Relaxed structures: amorphous Al0.5P0.5O1.71N0.19 on GaN

The learned potential PET-MAD made the insulator by melting and quenching. DFT then relaxed each cell, the stacks only partly.

A cell of the glass alone (Al20N8O68P20), relaxed in r2SCAN:
116
Lattice="11.8317 0.0315 -0.184 0.0315 11.7387 0.0062 -0.184 0.0062 11.4365" pbc="T T T"
O 7.681 8.946 0.07
O 3.918 9.914 0.206
Al 0.909 1.1 0.34
Al 8.215 0.673 0.384
P 2.86 4.849 0.357
N 1.305 5 0.526
P 3.841 11.522 0.518
O 2.344 0.113 0.55
O 10.048 9.445 0.632
Al 5.194 3.388 0.899
P 9.183 4.663 0.913
O 3.467 3.583 1.031
Al 7.603 7.431 1.032
O 11.648 0.062 1.121
O 3.738 6.092 1.118
O 8.898 6.148 1.107
O 0.763 2.567 1.21
N 10.637 4.151 1.438
O 9.533 1.354 1.456
P 0.469 4.044 1.522
O 7.203 11.751 1.532
O 5.834 4.813 1.822
O 5.944 7.27 1.752
O 4.472 11.713 1.874
O 8.359 3.9 2.07
P 4.979 6.133 2.09
P 10.608 0.445 2.157
O 5.85 2.391 2.174
P 9.875 9.261 2.202
Al 5.977 0.638 2.533
N 8.61 8.4 2.547
O 11.249 8.804 2.622
O 9.899 10.861 2.662
Al 9.712 2.892 2.92
Al 6.865 3.607 3.039
O 0.958 4.262 2.954
N 11.009 1.461 3.327
N 4.479 6.1 3.573
O 8.03 2.232 3.714
O 1.388 6.974 3.808
Al 8.224 7.735 4.243
Al 0.394 8.283 4.185
O 6.259 0.679 4.297
Al 1.153 5.374 4.26
O 9.779 3.924 4.367
O 6.408 4.562 4.48
O 6.632 7.089 4.609
P 5.622 5.942 4.667
O 9.143 6.293 4.728
O 1.495 9.47 4.838
P 7.529 1.306 4.928
P -0.008 1.453 4.979
O 11.512 5.587 5.032
O 1.169 0.499 5.126
O 0.455 2.91 5.139
P 10.077 5.181 5.134
O 11.026 8.397 5.283
O 8.634 9.084 5.274
O 8.521 0.283 5.377
O 2.153 4.917 5.698
O 10.765 1.271 5.83
O 3.285 8.027 5.906
O 4.936 5.841 6.04
O 7.31 2.285 6.071
P 9.924 9.038 6.111
P 2.369 9.252 6.053
O 4.887 3.059 6.227
O 2.643 2.241 6.346
Al 3.21 6.258 6.313
O 3.128 10.55 6.29
Al 1.385 3.485 6.513
Al 2.394 0.409 6.617
Al 6.449 3.677 6.715
O 10.002 4.838 6.701
O 10.317 10.388 6.655
O 7.585 5.055 6.817
Al 9.71 0.317 6.883
P 3.948 2.418 7.242
O 9.637 8.063 7.257
O 1.512 8.98 7.355
N 4.106 0.93 7.707
P 8.789 4.828 7.73
O 2.542 6.335 7.906
O 8.337 0.197 8.022
O 1.253 0.439 7.958
O 0.563 2.868 7.974
O 10.696 1.019 8.29
O 3.558 3.483 8.294
O 8.74 3.536 8.493
O 6.166 3.649 8.471
Al 2.045 7.799 8.479
P 0.296 1.46 8.6
Al 8.651 7.677 8.589
O 8.989 5.979 8.709
O 6.89 7.868 8.722
O 5.158 6.083 9.054
O 3.931 10.149 9.13
Al 4.767 11.741 9.089
O 6.408 11.201 9.229
P 7.732 0.189 9.398
Al 4.693 4.346 9.398
P 6.012 7.116 9.723
Al 7.349 3.287 9.813
O 9.339 8.689 9.824
O 0.611 1.517 10.11
O 2.521 8.35 10.069
N 7.593 1.535 10.251
P 3.79 9.174 10.261
O 3.218 4.951 10.393
O 5.008 8.234 10.37
N 8.641 11.089 10.574
O 4.335 0.493 10.802
O 5.651 3.605 10.771
O 6.779 6.585 10.897
P 8.757 9.551 10.927
O 8.466 4.13 11.047

A cell of the glass alone (Al20N8O68P20), relaxed in r2SCAN:
116
Lattice="12.2938 0.2594 0.1933 0.2594 11.7678 0.1932 0.1933 0.1932 11.924" pbc="T T T"
O 4.01 8.621 0.203
Al 7.137 6.996 0.333
O 2.375 3.337 0.441
O 8.48 5.727 0.377
O 10.194 9.603 0.394
O 9.584 3.295 0.743
Al 1.03 4.366 0.722
O 8.016 8.486 0.729
O 8.136 10.956 0.686
O 6.792 1.355 0.913
O 5.614 11.06 0.888
O 4.781 3.217 1.026
O 1.554 8.38 0.987
P 2.964 8.889 1.248
P 8.89 9.628 1.168
P 8.718 4.554 1.298
P 6.909 11.649 1.41
Al 4.027 11.701 1.413
O 12.057 3.521 1.492
O 2.895 10.394 1.5
O 7.382 4.027 1.745
O 1.296 5.625 1.78
Al 6.229 2.721 1.856
O 6.295 6.857 1.89
P 10.655 3.409 1.985
Al 0.677 7.179 1.961
O 11.261 7.509 2.17
N 9.896 4.813 2.444
O 3.449 8.144 2.564
O 9.046 9.742 2.686
N 3.865 0.792 2.797
O 10.517 2.214 2.901
O 7.016 11.392 2.899
Al 10.141 6.606 3.073
O 8.422 6.912 3.176
P 6.906 7.173 3.244
O 6.399 2.29 3.525
O 1.26 7.643 3.73
O 6.693 8.631 3.675
Al 7.654 10.075 3.827
P 2.912 7.771 4.048
P 3.344 0.669 4.191
O 6.287 6.256 4.295
O 3.383 6.467 4.492
O 1.857 0.242 4.633
O 8.565 1.562 4.648
Al 10.32 1.648 4.6
P 7.346 2.488 4.706
O 7.915 3.926 4.655
O 10.71 6.887 4.715
N 3.188 9.099 4.882
Al 12.241 7.745 5.159
O 11.869 9.436 5.347
O 11.072 11.799 5.3
O 11.198 2.962 5.4
Al 7.201 5.306 5.4
O 7.569 10.741 5.439
N 3.91 0.877 5.647
O 6.544 2.298 5.971
P 11.069 10.486 6.106
P 2.473 0.273 6.248
O 8.386 6.318 6.211
Al 10.151 6.459 6.347
P 3.416 9.267 6.43
N 9.671 9.914 6.53
O 12.216 6.801 6.631
O 5.071 9.342 6.729
P 8.32 10.693 6.782
P 11.174 3.323 6.908
O 1.609 1.252 7.001
O 10.562 4.801 6.969
O 6.538 4.864 7.002
N 2.82 10.604 7.039
O 0.335 3.575 7.237
O 2.976 8.035 7.223
O 11.979 10.795 7.38
Al 6.481 3.147 7.517
O 8.47 12.003 7.507
O 7.323 9.835 7.738
N 10.581 2.182 7.763
Al 7.46 6.165 7.769
O 6.408 7.536 7.836
Al 12.261 5.576 7.86
O 9.939 7.391 7.89
P 6.006 8.993 7.935
O 4.938 2.957 8.244
Al 8.925 1.518 8.448
Al 1.47 2.367 8.446
O 7.75 2.734 8.519
O 2.61 3.83 8.634
Al 2.23 7.776 8.78
O 1.086 9.121 8.79
O 1.099 6.298 8.9
P 12.283 10.416 8.892
P 3.736 2.914 9.128
O 8.507 5.822 9.132
O 3.041 1.576 9.222
P 9.767 6.691 9.241
O 5.389 9.302 9.272
Al 11.306 1.454 9.429
N 11.144 5.833 9.479
O 11.014 9.814 9.489
O 12.633 11.729 9.524
O 0.253 2.288 9.632
O 9.73 0.919 9.852
O 3.375 7.47 9.954
P 12.402 6.387 10.341
O 9.56 7.704 10.371
O 4.297 3.386 10.566
Al 4.815 8.1 10.594
Al 10.793 8.844 10.902
O 6.254 7.248 10.972
O 12.169 7.725 11.04
O 0.669 5.102 11.073
O 3.754 1.401 11.973
P 3.879 2.907 12.017

A cell of the glass alone (Al20N8O68P20), relaxed in r2SCAN:
116
Lattice="11.5096 0.0459 -0.1942 0.0459 11.8496 -0.0334 -0.1942 -0.0334 12.3126" pbc="T T T"
O 10.743 7.17 -0.119
O 6.759 0.516 0.105
O 8.372 8.106 0.169
Al 0.585 9.643 0.17
Al 9.552 3.592 0.48
P 7.03 5.108 0.457
O 1.295 2.087 0.587
N 4.303 1.104 0.847
Al 3.039 2.491 0.835
O 10.73 4.869 0.764
O 5.93 4.155 0.942
P 4.164 11.258 0.944
P 11.091 6.275 1.167
P 5.876 0.816 1.304
O 5.774 8.179 1.294
O 2.946 10.748 1.539
O 1.053 6.367 1.607
O 7.617 5.846 1.666
O 0.682 9.026 1.721
O 3.371 8.085 1.89
O 5.506 11.261 1.919
O 9.18 3.189 2.145
O 3.334 3.572 2.081
Al 4.769 4.407 2.241
O 10.225 6.814 2.289
P 4.744 7.62 2.256
O 6.464 1.733 2.351
O 4.784 6.115 2.375
Al 1.688 7.862 2.466
Al 8.635 6.469 2.938
P 9.254 3.583 3.617
O 7.99 7.826 3.746
O 5.16 8.132 3.701
O 5.529 3.877 3.86
O 8.872 5.034 3.891
O 7.528 10.333 3.899
Al 6.584 2.328 3.985
O 10.676 3.368 4.147
O 1.844 7.367 4.09
O 8.228 2.704 4.36
P 7.9 9.111 4.601
O 3.568 5.062 4.964
P 5.061 4.755 5.156
N 5.954 6.048 5.22
P 5.397 7.539 5.176
O 5.803 1.493 5.278
Al 2.627 6.652 5.38
O 9.115 9.128 5.527
N 6.515 8.626 5.708
Al 11.099 3.036 5.803
O 10.862 1.326 5.887
O 4.046 7.659 5.883
O 5.429 3.718 6.303
P 5.146 2.065 6.543
O 9.942 3.958 6.728
O 1.386 6.443 6.716
N 3.736 1.692 6.89
O 1.15 3.402 6.853
O 10.797 10.907 6.894
P 11.048 0.529 7.191
Al 9.484 9.755 7.204
P 6.712 9.085 7.298
O 7.679 10.244 7.285
O 3.489 5.133 7.5
Al 2.155 2.038 7.566
O 10.105 7.954 7.575
O 6.261 1.692 7.673
Al 1.59 4.925 7.694
O 1.028 0.703 7.764
Al 0.173 7.196 7.803
O 5.379 9.374 7.962
P 9.959 4.543 8.135
O 7.322 7.892 8.061
O 11.31 5.456 8.168
O 10.122 1.095 8.25
O 8.817 5.528 8.294
Al 8.822 7.241 8.578
O 1.076 8.374 8.74
P 3.606 5.893 8.828
O 9.464 9.933 9.046
P 6.339 1.399 9.244
O 2.493 2.769 9.17
O 9.96 3.495 9.204
N 4.718 6.794 9.235
N 2.211 5.54 9.503
Al 4.841 8.566 9.453
O 7.737 1.774 9.645
O 3.229 9.284 9.61
O 1.17 10.709 9.65
O 5.981 11.822 9.59
Al 9.533 1.734 9.844
P 1.747 9.182 9.829
O 5.277 2.308 9.883
Al 3.635 1.97 10.302
O 9.068 7.411 10.285
Al 2.114 4.022 10.439
P 9.304 10.517 10.44
O 0.53 1.299 10.529
O 9.791 0.063 10.579
O 2.81 0.43 10.635
P 1.36 -0.013 10.772
O 5.892 8.941 10.817
O 7.874 10.445 10.94
O 0.579 3.733 11.127
O 1.374 8.742 11.22
Al 6.179 10.876 11.155
O 3.212 3.175 11.533
N 10.155 9.502 11.475
P 9.426 8.065 11.61
N 10.109 2.351 11.671
P 0.146 2.4 11.753
O 6.271 6.126 11.806
O 4.534 10.646 11.951
O 0.949 11.256 12.04
O 7.915 4.25 12.074
Al 6.443 7.859 12.099

A cell of the glass alone (Al20N8O68P20), relaxed in r2SCAN:
116
Lattice="11.9804 -0.2058 0.0987 -0.2058 11.9506 -0.0058 0.0987 -0.0058 11.6398" pbc="T T T"
O 0.043 3.888 0.031
Al 10.242 3.663 0.099
Al 6.578 0.118 0.168
P 2.173 10.711 0.168
Al 11.395 10.355 0.4
P 9.607 0.44 0.497
O 10.066 1.908 0.528
O 7.203 3.142 0.513
O 1.834 9.26 0.49
N 0.931 11.568 0.61
O 7.636 7.317 0.856
O 3.44 11.126 1.065
O 9.653 4.783 1.249
P 2.208 6.09 1.189
O 3.764 6.703 1.426
O 0.876 2.122 1.459
O 1.21 7.21 1.495
O 6.334 1.066 1.628
P 6.948 2.455 1.881
O 9.416 11.741 1.914
O 4.067 9.069 2.045
O 11.229 9.574 2.022
Al 0.903 8.904 2.052
Al 1.342 0.423 2.233
N 2.011 4.984 2.314
O 5.997 3.379 2.607
Al 0.971 3.522 2.644
P 4.25 7.632 2.598
Al 7.496 7.644 2.585
P 3.501 10.489 2.589
O 2.877 1.167 2.718
O 8.267 2.252 2.666
Al 10.275 4.938 2.792
O 5.72 7.47 2.859
Al 9.721 10.178 2.905
O 8.452 9.012 2.973
N 1.934 10.285 3.029
O 11.201 3.409 3.06
O 11.117 6.28 3.438
O 4.494 11.132 3.427
O 7.957 6.176 3.512
O 0.174 0.501 3.558
Al 9.709 2.536 3.637
O 3.259 7.413 3.722
Al 2.681 5.661 3.95
O 0.586 8.309 3.967
P 2.993 1.872 4.07
O 1.917 3.003 4.061
O 9.209 4.226 4.147
Al 5.289 3.82 4.174
O 4.181 5.055 4.342
O 4.39 2.333 4.392
P -0.005 6.944 4.516
P 8.026 5.166 4.663
Al 1.475 9.682 4.747
N 10.085 10.78 4.656
P 11.178 0.155 4.845
O 10.302 1.437 4.838
O 1.166 6.02 4.829
O 6.821 4.307 4.926
O 2.577 0.881 5.136
O 2.978 9.761 5.566
O 11.133 6.943 5.836
O 8.51 5.776 5.938
Al 8.962 10.127 6.037
O 0.326 9.826 6.12
N 0.113 0.369 6.208
O 4.992 10.691 6.596
O 7.758 11.191 6.575
Al 1.888 0.952 6.703
Al 9.583 6.909 6.737
P 3.547 10.377 6.835
N 8.835 8.514 6.879
O 4.301 3.735 7.194
P 11.745 10.712 7.15
O 2.773 11.64 7.313
O 10.255 10.598 7.52
Al 6.37 11.22 7.51
O 2.165 2.381 7.675
O 3.291 9.392 7.985
O 6.237 0.904 8.143
P 3.425 3.106 8.169
O 10.023 5.889 8.152
Al 9.406 9.199 8.429
O 0.576 10.927 8.351
O 10.933 8.434 8.764
Al 1.983 9.962 8.987
O 6.206 10.139 8.952
O 4.159 1.995 9.079
P 5.698 1.671 9.318
O 2.905 4.16 9.284
O 6.44 2.986 9.533
O 1.261 8.415 9.494
P 10.001 5.879 9.667
O 8.488 9.764 9.836
P 11.783 8.012 9.941
P 6.991 9.633 10.139
O 9.955 4.443 10.182
O 11.461 6.477 10.161
N 8.956 6.91 10.23
O 2.681 10.826 10.346
O 6.695 8.088 10.365
O 0.627 1.665 10.481
O 5.66 0.837 10.588
P 3.133 4.334 10.849
O 6.797 5.665 10.85
Al 6.331 4.01 10.974
P 7.621 6.929 11.035
O 4.6 4.155 11.18
O 11.389 8.828 11.157
N 2.417 5.637 11.312
O 10.394 11.468 11.296
O 6.542 10.319 11.433
O 8.341 0.452 11.477
O 2.502 3.031 11.475
P 0.956 2.582 11.556

A cell of the glass alone (Al20N8O68P20), relaxed in r2SCAN:
116
Lattice="12.1073 -0.0417 0.1878 -0.0417 12.2654 -0.1514 0.1878 -0.1514 11.4886" pbc="T T T"
O 3.865 11.298 -0.055
Al 3.661 0.753 0.048
O 0.633 5.34 0.018
O 2.067 1.347 0.377
O 2.157 8.718 0.507
O 9.741 10.17 0.502
O 5.167 1.557 0.623
N 9.6 3.189 0.906
O 11.844 7.86 0.887
O 6.071 10.66 0.913
P 8.993 4.637 1
O 10.132 5.693 0.978
O 5.833 5.404 1.277
Al 11.726 6.062 1.364
Al 10.437 8.996 1.609
O 2.436 6.522 1.981
Al 2.647 8.226 2.112
O 9.286 7.946 2.19
N 8.216 5.028 2.423
P 6.572 5.274 2.63
Al 6.201 11.1 2.573
O 0.264 5.65 2.733
O 4.207 8.43 2.812
O 11.399 9.889 2.752
O 7.88 11.576 2.824
O 4.976 -0.037 3.13
O 2.445 4.338 3.073
P 1.767 5.696 3.076
O 3.784 2.145 3.193
Al 8.523 6.814 3.203
O 1.416 8.805 3.195
O 6.729 6.657 3.339
N 5.787 4.195 3.539
P 0.286 9.715 3.706
O 6.039 9.788 3.72
Al 3.971 3.81 3.765
P 4.375 1.036 4.046
O 0.951 11.088 3.988
P 4.725 9.093 4.093
P 8.698 11.434 4.093
O 8.004 2.141 4.192
O 9.812 0.419 4.255
O 9.207 10.043 4.264
O 1.988 6.346 4.445
O 3.687 10.144 4.49
Al 6.536 3.015 4.713
O 9.343 7.166 4.769
O 3.237 0.469 4.91
Al 2.421 11.208 4.877
O 5.454 1.625 4.952
P 8.763 1.279 5.175
N 11.73 9.07 5.232
O 4.882 8.165 5.282
N 7.971 12.107 5.427
O 3.851 3.918 5.52
Al 9.871 8.785 5.455
O 11.707 5.57 5.937
Al 1.195 6.049 5.974
Al 10.12 6.128 6.065
O 9.088 4.722 6.18
O 9.302 2.118 6.334
O 7.054 3.356 6.343
O 1.846 10.404 6.469
Al 0.556 8.996 6.617
O 9.266 9.923 6.816
O 6.489 9.847 6.856
Al 7.784 10.895 6.863
P 8.436 3.585 6.96
P 3.537 4.143 7.009
O 2.324 5.159 7.013
Al 5.277 8.686 6.954
O 1.325 7.481 7.114
O 10.137 7.601 7.09
O 3.026 2.777 7.548
O 3.317 12.092 7.533
O 3.875 9.589 7.672
P 2.838 10.665 7.723
O 5.518 7.197 7.793
N 4.712 4.714 7.866
Al 10.014 8.997 8.097
O 11.729 9.527 8.214
O 7.834 11.883 8.34
O 8.559 3.553 8.401
Al 3.136 1.386 8.585
Al 1.864 6.596 8.631
P 4.887 6.083 8.652
O 1.948 10.539 8.945
O 0.853 5.189 9.036
O 3.509 6.614 9.134
Al 0.255 10.523 9.386
O 1.582 0.97 9.481
O 9.295 9.383 9.656
P 7.342 11.985 9.744
N 4.389 1.365 9.886
O 5.8 5.926 9.876
O 1.158 7.65 9.941
O 6.119 11.076 9.977
O 10.852 11.307 9.993
O 7.031 1.17 10.246
O 9.764 1.635 10.158
O 11.273 3.731 10.316
P 0.568 4.365 10.258
O 1.627 3.198 10.39
O 6.006 3.355 10.598
P 9.695 10.532 10.599
P 5.636 1.92 10.675
O 8.453 11.51 10.748
P 1.207 1.67 10.837
O 5.089 8.908 10.779
O 0.439 9.782 10.964
Al 6.534 4.947 11.095
P 10.544 2.367 11.155
P 1.055 8.416 11.229
P 5.311 10.273 11.218
O 8.256 4.887 11.313
N 11.904 1.602 11.626

A periodic stack with two interfaces, and hydrogen caps where the channel is cut (Al21Ga120H18N128O81P21), relaxed in r2SCAN:
389
Lattice="9.5674 5.5237 0 -9.5674 5.5237 0 0 0 48.0766" pbc="T T T"
Ga 4.658 2.831 0.025
Ga -6.399 5.588 0.02
Ga -0.268 5.607 0.003
Ga 1.578 2.643 0.073
Ga -1.523 2.742 0.072
Ga 1.582 8.235 0.108
Ga 0.168 0.111 0.16
N 1.425 4.603 0.522
N 3.191 7.261 0.524
N -3.173 1.864 0.599
N -4.797 4.611 0.572
N 4.828 4.657 0.636
N 8.02 4.728 0.558
N -3.241 7.476 0.578
N -1.717 4.558 0.672
N -0.068 7.415 0.672
N 1.665 10.057 0.702
N -6.36 7.366 0.754
N -0.031 1.89 0.881
Ga -4.779 4.603 2.542
Ga -3.182 1.844 2.565
Ga -7.957 4.596 2.638
Ga -1.617 4.59 2.599
Ga 1.561 4.603 2.559
Ga 4.798 4.612 2.6
Ga 7.974 4.625 2.561
Ga 3.201 7.349 2.551
Ga -3.198 7.373 2.558
Ga -0.014 7.37 2.613
Ga -0.009 1.852 2.722
Ga -6.373 7.361 2.659
N 0 0 3.237
N -4.784 2.762 3.237
N -1.595 2.762 3.237
N 1.595 2.762 3.237
N 4.784 2.762 3.237
N -6.378 5.524 3.237
N -3.189 5.524 3.237
N 0 5.524 3.237
N 3.189 5.524 3.237
N 6.378 5.524 3.237
N -1.595 8.286 3.237
N 1.595 8.286 3.237
Ga 0 0 5.194
Ga -4.784 2.762 5.194
Ga -1.595 2.762 5.194
Ga 1.595 2.762 5.194
Ga 4.784 2.762 5.194
Ga -6.378 5.524 5.194
Ga -3.189 5.524 5.194
Ga 0 5.524 5.194
Ga 3.189 5.524 5.194
Ga 6.378 5.524 5.194
Ga -1.595 8.286 5.194
Ga 1.595 8.286 5.194
N -3.189 1.841 5.835
N 0 1.841 5.835
N 3.189 1.841 5.835
N -7.973 4.603 5.835
N -4.784 4.603 5.835
N -1.595 4.603 5.835
N 1.595 4.603 5.835
N 4.784 4.603 5.835
N 7.973 4.603 5.835
N -3.189 7.365 5.835
N 0 7.365 5.835
N 3.189 7.365 5.835
Ga -3.189 1.841 7.792
Ga 0 1.841 7.792
Ga 3.189 1.841 7.792
Ga -7.973 4.603 7.792
Ga -4.784 4.603 7.792
Ga -1.595 4.603 7.792
Ga 1.595 4.603 7.792
Ga 4.784 4.603 7.792
Ga 7.973 4.603 7.792
Ga -3.189 7.365 7.792
Ga 0 7.365 7.792
Ga 3.189 7.365 7.792
N 0 0 8.432
N -4.784 2.762 8.432
N -1.595 2.762 8.432
N 1.595 2.762 8.432
N 4.784 2.762 8.432
N -6.378 5.524 8.432
N -3.189 5.524 8.432
N 0 5.524 8.432
N 3.189 5.524 8.432
N 6.378 5.524 8.432
N -1.595 8.286 8.432
N 1.595 8.286 8.432
Ga 0 0 10.389
Ga -4.784 2.762 10.389
Ga -1.595 2.762 10.389
Ga 1.595 2.762 10.389
Ga 4.784 2.762 10.389
Ga -6.378 5.524 10.389
Ga -3.189 5.524 10.389
Ga 0 5.524 10.389
Ga 3.189 5.524 10.389
Ga 6.378 5.524 10.389
Ga -1.595 8.286 10.389
Ga 1.595 8.286 10.389
N -3.189 1.841 11.029
N 0 1.841 11.029
N 3.189 1.841 11.029
N -7.973 4.603 11.029
N -4.784 4.603 11.029
N -1.595 4.603 11.029
N 1.595 4.603 11.029
N 4.784 4.603 11.029
N 7.973 4.603 11.029
N -3.189 7.365 11.029
N 0 7.365 11.029
N 3.189 7.365 11.029
H -3.189 1.841 12.049
H 0 1.841 12.049
H 3.189 1.841 12.049
H -7.973 4.603 12.049
H -1.595 4.603 12.049
H 4.784 4.603 12.049
H -3.189 7.365 12.049
H 0 7.365 12.049
H 3.189 7.365 12.049
H -3.189 1.841 16.009
H 0 1.841 16.009
H 3.189 1.841 16.009
H -7.973 4.603 16.009
H -1.595 4.603 16.009
H 4.784 4.603 16.009
H -3.189 7.365 16.009
H 0 7.365 16.009
H 3.189 7.365 16.009
N -3.189 1.841 17.029
N 0 1.841 17.029
N 3.189 1.841 17.029
N -7.973 4.603 17.029
N -4.784 4.603 17.029
N -1.595 4.603 17.029
N 1.595 4.603 17.029
N 4.784 4.603 17.029
N 7.973 4.603 17.029
N -3.189 7.365 17.029
N 0 7.365 17.029
N 3.189 7.365 17.029
Ga 0 0 17.669
Ga -4.784 2.762 17.669
Ga -1.595 2.762 17.669
Ga 1.595 2.762 17.669
Ga 4.784 2.762 17.669
Ga -6.378 5.524 17.669
Ga -3.189 5.524 17.669
Ga 0 5.524 17.669
Ga 3.189 5.524 17.669
Ga 6.378 5.524 17.669
Ga -1.595 8.286 17.669
Ga 1.595 8.286 17.669
N 0 0 19.626
N -4.784 2.762 19.626
N -1.595 2.762 19.626
N 1.595 2.762 19.626
N 4.784 2.762 19.626
N -6.378 5.524 19.626
N -3.189 5.524 19.626
N 0 5.524 19.626
N 3.189 5.524 19.626
N 6.378 5.524 19.626
N -1.595 8.286 19.626
N 1.595 8.286 19.626
Ga -3.189 1.841 20.266
Ga 0 1.841 20.266
Ga 3.189 1.841 20.266
Ga -7.973 4.603 20.266
Ga -4.784 4.603 20.266
Ga -1.595 4.603 20.266
Ga 1.595 4.603 20.266
Ga 4.784 4.603 20.266
Ga 7.973 4.603 20.266
Ga -3.189 7.365 20.266
Ga 0 7.365 20.266
Ga 3.189 7.365 20.266
N -3.189 1.841 22.223
N 0 1.841 22.223
N 3.189 1.841 22.223
N -7.973 4.603 22.223
N -4.784 4.603 22.223
N -1.595 4.603 22.223
N 1.595 4.603 22.223
N 4.784 4.603 22.223
N 7.973 4.603 22.223
N -3.189 7.365 22.223
N 0 7.365 22.223
N 3.189 7.365 22.223
Ga 0 0 22.863
Ga -4.784 2.762 22.863
Ga -1.595 2.762 22.863
Ga 1.595 2.762 22.863
Ga 4.784 2.762 22.863
Ga -6.378 5.524 22.863
Ga -3.189 5.524 22.863
Ga 0 5.524 22.863
Ga 3.189 5.524 22.863
Ga 6.378 5.524 22.863
Ga -1.595 8.286 22.863
Ga 1.595 8.286 22.863
N 0 0 24.82
N -4.784 2.762 24.82
N -1.595 2.762 24.82
N 1.595 2.762 24.82
N 4.784 2.762 24.82
N -6.378 5.524 24.82
N -3.189 5.524 24.82
N 0 5.524 24.82
N 3.189 5.524 24.82
N 6.378 5.524 24.82
N -1.595 8.286 24.82
N 1.595 8.286 24.82
Ga -7.963 4.613 25.424
Ga -4.772 4.596 25.448
Ga -1.605 4.612 25.449
Ga 1.602 4.603 25.427
Ga 3.196 7.36 25.446
Ga 0.011 1.84 25.476
Ga 3.203 1.85 25.516
Ga 4.786 4.601 25.51
Ga 7.981 4.611 25.474
Ga -3.194 7.343 25.504
Ga -0.022 7.378 25.465
Ga 6.375 7.355 25.495
N -7.899 4.625 27.335
N 1.614 4.621 27.34
N -4.743 4.549 27.355
N -1.574 4.615 27.384
N 8.068 4.66 27.399
N -3.178 7.243 27.44
N 3.189 7.349 27.388
N 6.4 7.343 27.45
N -0.053 7.414 27.421
N 0.057 1.853 27.461
N 4.782 4.629 27.479
N -6.325 7.394 27.492
Ga 0.013 5.555 27.923
Ga 1.605 8.299 27.904
Ga -1.566 2.769 27.975
Ga -9.46 5.528 28.022
Ga -6.302 5.513 27.983
Ga 3.18 5.537 28.021
Ga 1.644 2.809 28.059
Ga -3.19 5.422 28.122
Ga 4.776 8.253 28.072
Ga -1.675 8.362 28.124
Ga 6.446 5.457 28.169
Ga -4.625 8.317 28.253
O -3.071 9.055 29.263
O 1.56 8.458 29.725
O -1.354 3.204 29.767
O -5.973 5.158 29.775
O 0.356 5.58 29.751
O 1.51 3.314 29.886
O -8.995 5.313 29.865
O 2.852 5.483 29.947
O 6.722 5.909 30.011
O -5.234 7.842 30.026
N 4.664 8.262 29.981
N -3.372 4.877 30.079
O -0.859 8.88 30.188
P 1.509 4.773 30.343
P 0.598 9.402 30.438
P -4.945 4.282 30.506
P -2.215 3.933 30.791
Al 7.201 4.243 30.761
Al 5.803 7.142 30.91
P 4.473 2.771 31.445
O -1.232 4.789 31.622
O -2.79 2.866 31.723
O 5.847 3.409 31.831
O 3.475 3.79 31.885
O 1.452 4.931 31.894
O 0.941 9.325 31.903
N -5.215 4.419 32.076
O 5.069 6.114 32.098
O 7.648 4.797 32.431
Al 3.349 5.692 32.387
O -5.143 7.031 32.372
O -0.477 6.964 32.476
P -1.31 5.771 32.926
P -5.581 5.628 32.959
O -7.169 5.83 33.037
Al 0.932 7.907 32.99
O 1.303 2.558 33.124
Al 5.968 4.873 33.094
O 2.372 6.956 33.07
O -2.705 6.006 33.28
O -0.017 0.559 33.474
Al 1.058 4.22 33.524
P 1.302 1.191 33.76
O -0.455 4.939 33.937
O 4.27 4.886 33.904
Al -1.008 10.274 34.081
O 0.176 8.813 34.327
O -5.127 5.553 34.409
O 6.763 4.831 34.694
O 4.022 2.585 34.891
O 2.158 4.333 34.938
P 3.653 4.051 35.063
O 1.629 1.261 35.254
Al -4.583 6.771 35.551
O -2.907 7.265 35.687
O -0.529 10.597 35.886
Al 0.336 8.98 36.095
O 4.341 4.534 36.329
Al 6.133 4.772 36.319
Al -8.627 5.818 36.551
O -0.635 7.678 36.757
P -2.145 7.659 36.982
N 1.708 9.74 37.007
O 5.966 6.287 37.273
O -4.946 6.476 37.289
O -2.61 9.113 37.285
O 0.758 1.289 38.034
N -2.485 6.672 38.178
P -3.994 6.472 38.516
Al -7.437 4.293 38.713
P 5.587 6.027 38.71
O 8.158 6.209 39.122
O -4.111 4.98 39.152
P 0.119 0.7 39.288
N 5.192 4.721 39.295
O 3.53 8.796 39.417
O 5.835 7.251 39.572
O -4.511 7.387 39.639
O 0.634 10.345 39.585
O -6.472 5.553 39.767
P -5.368 4.53 40.006
O 0.28 1.645 40.513
Al 5.388 3.373 40.456
Al 7.285 6.829 40.515
O -2.642 8.737 41.335
O -4.842 4.391 41.429
O -2.462 2.642 41.594
O 7.488 5.592 41.703
O 4.343 3.752 41.837
O 1.931 3.352 42.047
O 2.863 5.794 41.966
Al 0.918 1.907 42.119
N -0.265 9.296 42.083
O 2.251 8.845 42.168
P -1.79 9.681 42.174
P 3.066 4.319 42.411
O -8.148 5.748 42.598
P 1.091 9.764 42.643
Al 3.025 7.347 42.806
O -0.454 2.611 43.011
P -1.957 2.71 43.04
Al -4.366 3.971 43.041
O -2.632 4.002 43.541
O 4.626 7.82 43.455
O -2.251 9.64 43.668
O -2.489 1.607 43.989
O 3.146 4.406 43.956
O -5.012 5.096 44.205
O 2.197 7.132 44.348
O 1.141 9.443 44.26
O -3.201 6.808 44.529
O -0.238 7.325 44.505
O -5.616 7.427 44.611
O 1.244 2.419 44.849
P -4.603 6.355 44.946
P 1.077 7.994 44.884
Al 5.617 7.207 44.989
Al 2.863 3.142 45.114
O -0.446 0.388 45.205
Al 7.642 4.892 45.191
Al -1.747 7.257 45.366
P 0.333 1.588 45.793
O 6.282 5.747 46.01
O -4.588 2.692 46.191
O -1.819 8.859 46.181
O -0.738 2.577 46.378
O 1.22 8.23 46.364
O -4.63 6.159 46.495
O 3.287 3.704 46.736
O -1.576 6.131 46.709
N 1.344 1.028 46.917
Ga -3.197 5.639 47.919
Ga -4.767 2.768 47.977
Ga 6.371 5.606 47.967
Ga -1.623 8.4 48.044
Ga 3.135 5.326 48.061
